Relaxed structures: amorphous La0.6Ca0.4O1.3 on 4H-SiC

The learned potential PET-MAD made the insulator by melting and quenching. DFT then relaxed each cell, the stacks only partly.

A periodic stack with two interfaces, and hydrogen caps where the channel is cut (C120Ca16H24La24O64Si120), relaxed in r2SCAN:
368
Lattice="9.2284 5.328 0 -9.2284 5.328 0 0 0 48.4772" pbc="T T T"
Si 1.554 2.665 -0.001
Si 1.567 8.017 0.007
Si 6.136 5.274 0.06
Si -0.004 10.643 0.438
C -1.535 4.43 0.509
C -0.005 1.782 0.631
C 3.086 1.785 0.62
C 1.556 4.44 0.611
C 4.597 4.434 0.65
C -4.623 4.456 0.566
C -3.055 7.11 0.56
C 0.049 7.093 0.649
C 3.096 7.137 0.629
C 6.148 7.083 0.596
C -7.671 4.46 0.662
C -1.534 9.734 0.674
Si -4.614 4.447 2.47
Si -1.544 4.439 2.454
Si 1.547 4.443 2.495
Si 4.603 4.439 2.511
Si -6.142 7.108 2.497
Si -3.073 7.098 2.473
Si 0.01 7.092 2.513
Si 3.082 7.106 2.5
Si 6.143 7.106 2.491
Si -0.002 1.786 2.556
Si -7.678 4.439 2.565
Si -1.544 9.755 2.574
C -1.538 0.888 3.142
C 1.538 0.888 3.142
C -6.152 3.552 3.142
C -3.076 3.552 3.142
C 0 3.552 3.142
C 3.076 3.552 3.142
C 6.152 3.552 3.142
C -4.614 6.216 3.142
C -1.538 6.216 3.142
C 1.538 6.216 3.142
C 4.614 6.216 3.142
C 0 8.88 3.142
Si -1.538 0.888 5.036
Si 1.538 0.888 5.036
Si -6.152 3.552 5.036
Si -3.076 3.552 5.036
Si 0 3.552 5.036
Si 3.076 3.552 5.036
Si 6.152 3.552 5.036
Si -4.614 6.216 5.036
Si -1.538 6.216 5.036
Si 1.538 6.216 5.036
Si 4.614 6.216 5.036
Si 0 8.88 5.036
C -3.076 1.776 5.666
C 0 1.776 5.666
C 3.076 1.776 5.666
C -7.69 4.44 5.666
C -4.614 4.44 5.666
C -1.538 4.44 5.666
C 1.538 4.44 5.666
C 4.614 4.44 5.666
C 7.69 4.44 5.666
C -3.076 7.104 5.666
C 0 7.104 5.666
C 3.076 7.104 5.666
Si -3.076 1.776 7.554
Si 0 1.776 7.554
Si 3.076 1.776 7.554
Si -7.69 4.44 7.554
Si -4.614 4.44 7.554
Si -1.538 4.44 7.554
Si 1.538 4.44 7.554
Si 4.614 4.44 7.554
Si 7.69 4.44 7.554
Si -3.076 7.104 7.554
Si 0 7.104 7.554
Si 3.076 7.104 7.554
C 0 0 8.178
C -4.614 2.664 8.178
C -1.538 2.664 8.178
C 1.538 2.664 8.178
C 4.614 2.664 8.178
C -6.152 5.328 8.178
C -3.076 5.328 8.178
C 0 5.328 8.178
C 3.076 5.328 8.178
C 6.152 5.328 8.178
C -1.538 7.992 8.178
C 1.538 7.992 8.178
Si 0 0 10.071
Si -4.614 2.664 10.071
Si -1.538 2.664 10.071
Si 1.538 2.664 10.071
Si 4.614 2.664 10.071
Si -6.152 5.328 10.071
Si -3.076 5.328 10.071
Si 0 5.328 10.071
Si 3.076 5.328 10.071
Si 6.152 5.328 10.071
Si -1.538 7.992 10.071
Si 1.538 7.992 10.071
C -3.076 1.776 10.702
C 0 1.776 10.702
C 3.076 1.776 10.702
C -7.69 4.44 10.702
C -4.614 4.44 10.702
C -1.538 4.44 10.702
C 1.538 4.44 10.702
C 4.614 4.44 10.702
C 7.69 4.44 10.702
C -3.076 7.104 10.702
C 0 7.104 10.702
C 3.076 7.104 10.702
H -3.076 1.776 11.772
H 0 1.776 11.772
H 3.076 1.776 11.772
H -7.69 4.44 11.772
H -4.614 4.44 11.772
H -1.538 4.44 11.772
H 1.538 4.44 11.772
H 4.614 4.44 11.772
H 7.69 4.44 11.772
H -3.076 7.104 11.772
H 0 7.104 11.772
H 3.076 7.104 11.772
H -3.076 1.776 15.632
H 0 1.776 15.632
H 3.076 1.776 15.632
H -7.69 4.44 15.632
H -4.614 4.44 15.632
H -1.538 4.44 15.632
H 1.538 4.44 15.632
H 4.614 4.44 15.632
H 7.69 4.44 15.632
H -3.076 7.104 15.632
H 0 7.104 15.632
H 3.076 7.104 15.632
C -3.076 1.776 16.702
C 0 1.776 16.702
C 3.076 1.776 16.702
C -7.69 4.44 16.702
C -4.614 4.44 16.702
C -1.538 4.44 16.702
C 1.538 4.44 16.702
C 4.614 4.44 16.702
C 7.69 4.44 16.702
C -3.076 7.104 16.702
C 0 7.104 16.702
C 3.076 7.104 16.702
Si 0 0 17.333
Si -4.614 2.664 17.333
Si -1.538 2.664 17.333
Si 1.538 2.664 17.333
Si 4.614 2.664 17.333
Si -6.152 5.328 17.333
Si -3.076 5.328 17.333
Si 0 5.328 17.333
Si 3.076 5.328 17.333
Si 6.152 5.328 17.333
Si -1.538 7.992 17.333
Si 1.538 7.992 17.333
C 0 0 19.227
C -4.614 2.664 19.227
C -1.538 2.664 19.227
C 1.538 2.664 19.227
C 4.614 2.664 19.227
C -6.152 5.328 19.227
C -3.076 5.328 19.227
C 0 5.328 19.227
C 3.076 5.328 19.227
C 6.152 5.328 19.227
C -1.538 7.992 19.227
C 1.538 7.992 19.227
Si -3.076 1.776 19.85
Si 0 1.776 19.85
Si 3.076 1.776 19.85
Si -7.69 4.44 19.85
Si -4.614 4.44 19.85
Si -1.538 4.44 19.85
Si 1.538 4.44 19.85
Si 4.614 4.44 19.85
Si 7.69 4.44 19.85
Si -3.076 7.104 19.85
Si 0 7.104 19.85
Si 3.076 7.104 19.85
C -3.076 1.776 21.738
C 0 1.776 21.738
C 3.076 1.776 21.738
C -7.69 4.44 21.738
C -4.614 4.44 21.738
C -1.538 4.44 21.738
C 1.538 4.44 21.738
C 4.614 4.44 21.738
C 7.69 4.44 21.738
C -3.076 7.104 21.738
C 0 7.104 21.738
C 3.076 7.104 21.738
Si -1.538 0.888 22.369
Si 1.538 0.888 22.369
Si -6.152 3.552 22.369
Si -3.076 3.552 22.369
Si 0 3.552 22.369
Si 3.076 3.552 22.369
Si 6.152 3.552 22.369
Si -4.614 6.216 22.369
Si -1.538 6.216 22.369
Si 1.538 6.216 22.369
Si 4.614 6.216 22.369
Si 0 8.88 22.369
C -1.538 0.888 24.262
C 1.538 0.888 24.262
C -6.152 3.552 24.262
C -3.076 3.552 24.262
C 0 3.552 24.262
C 3.076 3.552 24.262
C 6.152 3.552 24.262
C -4.614 6.216 24.262
C -1.538 6.216 24.262
C 1.538 6.216 24.262
C 4.614 6.216 24.262
C 0 8.88 24.262
Si -1.549 4.422 24.838
Si 1.553 4.43 24.835
Si -0.002 7.113 24.826
Si -0.002 1.761 24.93
Si -7.677 4.441 24.937
Si -4.616 4.446 24.923
Si 7.684 4.444 24.913
Si 4.615 4.45 24.906
Si -6.159 7.098 24.914
Si -3.098 7.105 24.894
Si 3.082 7.113 24.907
Si 6.15 7.102 24.933
C 1.556 4.429 26.742
C -0.028 7.095 26.731
C -3.091 1.788 26.833
C -0.007 1.754 26.833
C 3.05 1.788 26.797
C -1.538 4.397 26.755
C -4.596 4.454 26.813
C 4.594 4.471 26.782
C -3.129 7.096 26.768
C 3.058 7.125 26.782
C -1.547 9.762 26.801
C -7.669 4.429 26.854
Si 0.003 5.297 26.901
Si -1.603 7.973 27.349
Si 1.52 2.662 27.449
Si 4.563 2.71 27.412
Si -3.043 5.319 27.423
Si 3.066 5.375 27.424
Si 1.509 7.96 27.437
Si -1.539 2.628 27.506
Si -4.644 2.687 27.478
Si 6.129 5.332 27.464
Si -6.109 5.364 27.508
Si 0.008 10.615 27.49
O 4.48 2.814 29.036
O -2.733 5.281 29.026
O 2.869 5.409 29.024
O -1.596 7.787 28.95
O 1.279 7.779 29.05
O -1.515 2.677 29.134
O 1.488 2.838 29.07
O 6.133 5.328 29.083
O -5.957 5.44 29.135
O 4.472 8.059 29.097
O 0.006 10.542 29.118
La -0.237 6.086 29.978
Ca 2.724 8.926 30.254
Ca -1.648 9.482 30.282
Ca 0.088 1.686 30.378
Ca 5.974 7.114 30.409
La -3.924 6.573 30.47
La 2.902 3.931 30.67
O -1.654 6.952 31.485
O 1.095 5.243 31.692
O 7.647 5.869 31.758
O 4.899 3.468 31.963
O 1.491 2.15 32.313
O 2.145 8.991 32.469
O -4.348 5.757 32.634
O 4.764 7.029 32.553
La 5.974 5.056 33.273
Ca 1.929 6.85 33.256
La -8.412 5.431 33.434
Ca 3.646 2.184 33.711
La -4.773 3.739 33.718
La -2.198 6.54 33.69
La 0.361 3.873 33.766
O -2.309 4.253 34.289
O 0.04 6.24 34.408
O -1.156 9.935 34.374
O 2.605 4.278 34.455
O -3.653 8.071 34.811
O -6.442 5.451 34.925
O 0.12 1.98 35.167
O 2.927 7.626 35.275
La 3.039 5.438 36.327
La 7.967 5.676 36.425
Ca -1.936 4.002 36.507
Ca -0.187 6.884 36.55
La -6.534 4.086 36.786
O 5.426 5.519 36.781
Ca 1.475 2.441 36.982
La -3.445 8.222 37.024
O 0.623 4.619 37.076
O -4.295 3.879 37.319
O -2.221 6.118 37.282
O -1.235 8.891 37.428
O 3.505 3.337 37.663
O -8.352 5.574 37.726
O -1.755 2.174 38.056
O 1.504 7.275 38.123
Ca 5.305 7.33 38.388
Ca -3.334 5.128 39.086
Ca 0.18 8.801 39.197
La 0.725 5.22 39.325
O 1.211 2.915 39.61
La -0.217 1.288 39.691
Ca 3.413 3.056 39.88
O -4.336 3.412 40.382
O -4.571 6.534 40.426
O -1.362 4.958 40.545
O -8.066 4.915 40.776
O 2.529 4.902 40.941
O -1.214 8.321 40.932
La -5.827 4.925 41.682
O -1.064 1.614 41.813
La -2.249 6.557 42.031
La -2.835 3.122 42.152
La 0.693 3.662 42.499
La -0.386 9.796 42.614
Ca 3.582 5.866 42.718
O -4.135 5.295 43.153
O -1.271 4.308 43.457
O 4.76 7.656 43.572
O -1.153 7.648 43.806
O 1.577 2.196 43.949
O 1.744 5.332 43.874
O 1.629 9.588 43.918
O 4.827 4.594 44.181
O 7.947 5.261 44.668
La 0.798 7.144 45.196
Ca -5.033 4.387 45.292
La 5.928 6.567 45.344
La -2.783 8.524 45.34
La 2.865 3.772 45.403
La 0.872 0.605 45.509
Ca -1.442 4.414 45.7
O -3.173 5.336 46.695
O -1.522 2.441 46.752
O -4.522 2.7 46.769
O 4.573 2.713 46.796
O -6.337 5.407 46.791
O 0.146 5.432 46.787
O 3.102 5.483 46.845
O 1.434 2.577 46.861
O 6.222 5.021 46.946
O -1.232 7.984 46.862
O 1.611 8.256 46.893
Si -3.105 5.34 48.335
Si -1.558 2.615 48.389
Si -4.61 2.678 48.4
Si 4.612 2.677 48.428
Si 0.051 5.342 48.423
Si -6.157 5.369 48.408
Si 3.093 5.376 48.459
Si -1.457 7.952 48.471

A periodic stack with two interfaces, and hydrogen caps where the channel is cut (C120Ca16H24La24O64Si120), relaxed in r2SCAN:
368
Lattice="9.2284 5.328 0 -9.2284 5.328 0 0 0 48.2868" pbc="T T T"
Si -1.449 2.675 0.012
Si -0.052 5.347 0.031
Si 3.186 5.316 0.033
Si -6.179 5.366 0.006
Si -4.614 7.945 0.022
Si 1.502 7.871 0.059
C 0.067 1.754 0.578
C 3.061 1.805 0.639
C -3.097 1.857 0.558
C -1.544 4.429 0.646
C 4.695 4.418 0.618
C -4.641 4.472 0.625
C 1.556 4.498 0.592
C 7.705 4.475 0.59
C -3.075 7.072 0.601
C -0.077 7.114 0.648
C 1.552 9.707 0.593
C 3.073 7.068 0.679
Si -3.083 1.795 2.487
Si 0.018 1.767 2.486
Si 3.071 1.781 2.515
Si -4.617 4.446 2.509
Si -1.543 4.439 2.521
Si 4.633 4.433 2.513
Si 7.695 4.446 2.492
Si 1.542 4.451 2.501
Si -3.074 7.094 2.5
Si -0.02 7.107 2.52
Si 3.078 7.097 2.537
Si 1.539 9.755 2.497
C -1.538 0.888 3.142
C 1.538 0.888 3.142
C -6.152 3.552 3.142
C -3.076 3.552 3.142
C 0 3.552 3.142
C 3.076 3.552 3.142
C 6.152 3.552 3.142
C -4.614 6.216 3.142
C -1.538 6.216 3.142
C 1.538 6.216 3.142
C 4.614 6.216 3.142
C 0 8.88 3.142
Si -1.538 0.888 5.036
Si 1.538 0.888 5.036
Si -6.152 3.552 5.036
Si -3.076 3.552 5.036
Si 0 3.552 5.036
Si 3.076 3.552 5.036
Si 6.152 3.552 5.036
Si -4.614 6.216 5.036
Si -1.538 6.216 5.036
Si 1.538 6.216 5.036
Si 4.614 6.216 5.036
Si 0 8.88 5.036
C -3.076 1.776 5.666
C 0 1.776 5.666
C 3.076 1.776 5.666
C -7.69 4.44 5.666
C -4.614 4.44 5.666
C -1.538 4.44 5.666
C 1.538 4.44 5.666
C 4.614 4.44 5.666
C 7.69 4.44 5.666
C -3.076 7.104 5.666
C 0 7.104 5.666
C 3.076 7.104 5.666
Si -3.076 1.776 7.554
Si 0 1.776 7.554
Si 3.076 1.776 7.554
Si -7.69 4.44 7.554
Si -4.614 4.44 7.554
Si -1.538 4.44 7.554
Si 1.538 4.44 7.554
Si 4.614 4.44 7.554
Si 7.69 4.44 7.554
Si -3.076 7.104 7.554
Si 0 7.104 7.554
Si 3.076 7.104 7.554
C 0 0 8.178
C -4.614 2.664 8.178
C -1.538 2.664 8.178
C 1.538 2.664 8.178
C 4.614 2.664 8.178
C -6.152 5.328 8.178
C -3.076 5.328 8.178
C 0 5.328 8.178
C 3.076 5.328 8.178
C 6.152 5.328 8.178
C -1.538 7.992 8.178
C 1.538 7.992 8.178
Si 0 0 10.071
Si -4.614 2.664 10.071
Si -1.538 2.664 10.071
Si 1.538 2.664 10.071
Si 4.614 2.664 10.071
Si -6.152 5.328 10.071
Si -3.076 5.328 10.071
Si 0 5.328 10.071
Si 3.076 5.328 10.071
Si 6.152 5.328 10.071
Si -1.538 7.992 10.071
Si 1.538 7.992 10.071
C -3.076 1.776 10.702
C 0 1.776 10.702
C 3.076 1.776 10.702
C -7.69 4.44 10.702
C -4.614 4.44 10.702
C -1.538 4.44 10.702
C 1.538 4.44 10.702
C 4.614 4.44 10.702
C 7.69 4.44 10.702
C -3.076 7.104 10.702
C 0 7.104 10.702
C 3.076 7.104 10.702
H -3.076 1.776 11.772
H 0 1.776 11.772
H 3.076 1.776 11.772
H -7.69 4.44 11.772
H -4.614 4.44 11.772
H -1.538 4.44 11.772
H 1.538 4.44 11.772
H 4.614 4.44 11.772
H 7.69 4.44 11.772
H -3.076 7.104 11.772
H 0 7.104 11.772
H 3.076 7.104 11.772
H -3.076 1.776 15.632
H 0 1.776 15.632
H 3.076 1.776 15.632
H -7.69 4.44 15.632
H -4.614 4.44 15.632
H -1.538 4.44 15.632
H 1.538 4.44 15.632
H 4.614 4.44 15.632
H 7.69 4.44 15.632
H -3.076 7.104 15.632
H 0 7.104 15.632
H 3.076 7.104 15.632
C -3.076 1.776 16.702
C 0 1.776 16.702
C 3.076 1.776 16.702
C -7.69 4.44 16.702
C -4.614 4.44 16.702
C -1.538 4.44 16.702
C 1.538 4.44 16.702
C 4.614 4.44 16.702
C 7.69 4.44 16.702
C -3.076 7.104 16.702
C 0 7.104 16.702
C 3.076 7.104 16.702
Si 0 0 17.333
Si -4.614 2.664 17.333
Si -1.538 2.664 17.333
Si 1.538 2.664 17.333
Si 4.614 2.664 17.333
Si -6.152 5.328 17.333
Si -3.076 5.328 17.333
Si 0 5.328 17.333
Si 3.076 5.328 17.333
Si 6.152 5.328 17.333
Si -1.538 7.992 17.333
Si 1.538 7.992 17.333
C 0 0 19.227
C -4.614 2.664 19.227
C -1.538 2.664 19.227
C 1.538 2.664 19.227
C 4.614 2.664 19.227
C -6.152 5.328 19.227
C -3.076 5.328 19.227
C 0 5.328 19.227
C 3.076 5.328 19.227
C 6.152 5.328 19.227
C -1.538 7.992 19.227
C 1.538 7.992 19.227
Si -3.076 1.776 19.85
Si 0 1.776 19.85
Si 3.076 1.776 19.85
Si -7.69 4.44 19.85
Si -4.614 4.44 19.85
Si -1.538 4.44 19.85
Si 1.538 4.44 19.85
Si 4.614 4.44 19.85
Si 7.69 4.44 19.85
Si -3.076 7.104 19.85
Si 0 7.104 19.85
Si 3.076 7.104 19.85
C -3.076 1.776 21.738
C 0 1.776 21.738
C 3.076 1.776 21.738
C -7.69 4.44 21.738
C -4.614 4.44 21.738
C -1.538 4.44 21.738
C 1.538 4.44 21.738
C 4.614 4.44 21.738
C 7.69 4.44 21.738
C -3.076 7.104 21.738
C 0 7.104 21.738
C 3.076 7.104 21.738
Si -1.538 0.888 22.369
Si 1.538 0.888 22.369
Si -6.152 3.552 22.369
Si -3.076 3.552 22.369
Si 0 3.552 22.369
Si 3.076 3.552 22.369
Si 6.152 3.552 22.369
Si -4.614 6.216 22.369
Si -1.538 6.216 22.369
Si 1.538 6.216 22.369
Si 4.614 6.216 22.369
Si 0 8.88 22.369
C -1.538 0.888 24.262
C 1.538 0.888 24.262
C -6.152 3.552 24.262
C -3.076 3.552 24.262
C 0 3.552 24.262
C 3.076 3.552 24.262
C 6.152 3.552 24.262
C -4.614 6.216 24.262
C -1.538 6.216 24.262
C 1.538 6.216 24.262
C 4.614 6.216 24.262
C 0 8.88 24.262
Si -3.071 1.78 24.863
Si -0.004 1.769 24.887
Si -4.619 4.435 24.916
Si -1.543 4.44 24.901
Si 1.533 4.442 24.869
Si 4.615 4.437 24.91
Si -6.152 7.1 24.899
Si -3.084 7.099 24.905
Si 0.001 7.108 24.901
Si 3.069 7.104 24.889
Si -1.527 9.766 24.88
Si 1.539 9.764 24.912
C -3.061 1.781 26.723
C 1.518 4.442 26.733
C -0.01 1.758 26.773
C 3.06 1.773 26.804
C -4.636 4.413 26.848
C -1.554 4.439 26.802
C -3.109 7.088 26.812
C -0.008 7.113 26.801
C 3.058 7.094 26.775
C -1.509 9.755 26.754
C 1.542 9.757 26.826
C 4.62 4.441 26.853
Si 1.505 2.682 27.349
Si 6.222 5.354 27.329
Si -1.538 2.652 27.396
Si -9.215 5.321 27.443
Si -0.006 5.33 27.388
Si 3.025 5.327 27.376
Si 4.626 7.915 27.383
Si -1.568 7.989 27.393
Si -6.174 5.335 27.463
Si -3.1 5.31 27.458
Si -4.646 7.968 27.469
Si 1.538 7.977 27.463
O 6.432 5.467 28.946
O -1.528 2.627 29.04
O 1.433 2.764 28.974
O 0.013 5.341 29.019
O 2.914 5.324 29.02
O 4.668 7.684 29.015
O -1.663 8.029 29.027
O 4.509 2.622 29.149
O -9.173 5.312 29.109
O -3.145 5.295 29.117
O -6.212 5.392 29.142
O 1.567 7.962 29.134
La 4.796 4.72 30.203
Ca -1.411 0.929 30.434
La -5.433 3.651 30.469
La -1.467 4.356 30.526
Ca -3.111 7.069 30.513
La -0.198 8.697 30.603
La 2.007 1.722 30.668
La 1.505 5.851 30.799
O -0.989 6.615 31.438
O 6.795 4.208 31.629
O 0.615 3.623 31.656
O -3.478 3.96 31.879
O 3.545 5.565 31.87
O 0.456 0.632 32.124
O 2.074 8.22 32.054
O -4.449 7.058 32.947
Ca 1.063 9.586 33.53
Ca 3.539 6.852 33.609
La 6.096 3.581 33.743
La 0.036 2.849 33.79
La -3.401 5.003 33.881
O -1.191 4.774 34.378
O -0.818 8.931 34.724
O 1.888 3.309 34.826
O -4.436 3.079 34.916
O 4.736 5.128 34.98
Ca -5.87 7.076 35.107
O 1.887 6.986 35.285
O -7.169 5.151 35.397
La -0.466 6.645 35.627
O -3.068 7.013 35.566
O -0.996 1.685 35.783
Ca 5.99 6.709 36.087
La 2.652 4.888 36.447
La 3.203 8.635 36.522
La -0.189 10.344 36.567
O 3.586 2.781 37.215
O 0.269 5.027 37.359
La -3.33 8.158 37.585
O 6.751 5.078 37.652
O -3.073 2.814 37.947
La -0.714 2.953 37.901
O 3.492 6.631 37.871
O -0.585 8.082 37.893
O 0.435 1.015 38.551
O -5.958 4.441 38.589
Ca -6.372 6.682 38.847
Ca 5.306 6.225 39.202
O -3.877 6.64 39.291
Ca -0.39 6.081 39.371
La -3.761 4.311 39.533
Ca 2.448 7.872 39.726
La -0.923 9.583 39.819
O -1.364 4.06 40.048
O 6.098 4.504 40.475
O 1.473 6.066 40.723
O 4.45 7.865 40.733
O -1.401 7.557 40.85
O 3.047 2.213 41.075
O 1.04 9.239 41.084
La -3.639 7.847 41.539
La 2.117 4.276 42.052
La -7.253 5.74 42.189
Ca 0.308 7.257 42.338
La -1.225 3.422 42.444
O 0.563 2.06 43.041
La 3.973 7.636 43.046
O 0.028 5.111 43.278
O 3.708 5.021 43.361
O -3.032 2.831 43.564
O -5.869 4.753 43.578
O -3.278 7.399 43.785
O 1.883 7.502 43.873
Ca -4.738 5.993 45.288
La 5.405 4.049 45.361
Ca -1.644 6.375 45.385
Ca 0.314 1.737 45.542
La 1.684 5.538 45.474
Ca 1.985 9.187 45.608
Ca -3.138 2.626 45.814
O 1.672 2.972 46.588
O -3.099 5.162 46.576
O 6.272 5.632 46.611
O -4.636 7.835 46.65
O -1.794 8.132 46.59
O 4.166 8.179 46.643
O 0.18 10.492 46.556
O -1.251 2.697 46.675
O 3.482 5.257 46.681
O -0.193 5.363 46.676
O -6.251 5.476 46.67
O 1.439 7.507 46.746
Si 1.588 2.742 48.216
Si -1.593 8.039 48.227
Si 0.047 10.602 48.194
Si -3.085 5.285 48.253
Si 6.206 5.416 48.267
Si 4.474 8.053 48.261
